Relaxed point defects in Hf5Al3N (P63/mcm)

Each is one defect in a periodic cell, named by the atoms that it adds and removes. Nearby atoms may have rearranged, and its site needn't be the most stable one. Unless it was free, the lattice is the bulk crystal's, which may come from another functional.

One interstitial Ni atom (Al24Hf40N8Ni), relaxed in r2SCAN with the lattice free:
73
Lattice="-8.0328 -0.0063 5.6652 -16.0755 -0.0239 -0.0139 -0.0208 -14.0349 -0.014" pbc="T T T"
Hf -12.168 -11.615 0.032
Hf -16.006 -9.49 -0.012
N -12.07 -7.023 -0.003
Hf -16.113 -4.58 0.013
Hf -8.131 -4.587 0.017
Hf -12.056 -2.542 0
Hf -3.939 -2.537 0.038
N -16.09 -0.035 0.008
N -8.044 -0.013 0.025
N -4.049 -6.958 0.053
Al -10.207 -9.796 0.811
Al -11.3 -0.118 1.104
Al -15.299 -7.041 1.245
Hf -12.905 -8.61 1.322
Al -7.294 -7.034 1.31
Al -3.28 -0.017 1.31
Hf -17.037 -12.486 1.396
Hf -8.997 -12.472 1.44
Al -2.402 -9.862 1.416
Hf -4.936 -8.596 1.405
Hf -12.98 -5.451 1.433
Hf -4.939 -5.43 1.444
Al -6.428 -2.863 1.44
Hf -17 -1.615 1.401
Hf -8.947 -1.605 1.399
Hf -14.307 -0.055 1.434
Hf -10.265 -7.024 1.502
Hf -2.196 -7.002 1.505
Al -14.47 -2.881 1.51
Hf -6.258 -0.024 1.507
Al -14.506 -11.241 1.551
Al -6.417 -11.243 1.627
Al -10.453 -4.186 1.581
Al -2.384 -4.191 1.596
Hf -12.147 -12.319 2.843
Hf -20.018 -11.843 2.836
Ni -11.215 -10.185 2.754
Hf -8.239 -9.319 2.786
Hf -16.137 -9.227 2.821
N -20.11 -7.025 2.831
Hf -7.997 -4.803 2.843
N -16.095 -0.033 2.843
N -12.059 -7 2.86
Hf -16.044 -4.881 2.853
Hf -12.097 -2.188 2.859
Hf -4.077 -2.24 2.856
N -8.063 -0.039 2.851
Al -13.539 -9.937 3.864
Al -21.75 -9.899 4.074
Hf -19.224 -8.614 4.137
Al -17.706 -2.872 4.127
Al -9.65 -2.867 4.132
Hf -17.906 -14.052 4.188
Hf -21.91 -7.039 4.221
Hf -13.87 -7.029 4.223
Al -21.726 -4.228 4.205
Al -13.705 -4.183 4.236
Hf -15.162 -12.517 4.272
Hf -7.17 -12.472 4.28
Al -9.7 -11.258 4.27
Al -17.673 -11.19 4.261
Hf -19.178 -5.471 4.308
Hf -11.143 -5.402 4.312
Hf -15.19 -1.618 4.274
Hf -7.124 -1.602 4.279
Hf -9.84 -0.068 4.266
Hf -11.11 -8.462 4.44
Al -8.766 -7.015 4.395
Al -20.864 -0.037 4.376
Al -16.838 -7.075 4.458
Al -12.834 -0.139 4.64
Hf -12.169 -11.576 5.641
Hf -15.675 -9.486 5.583
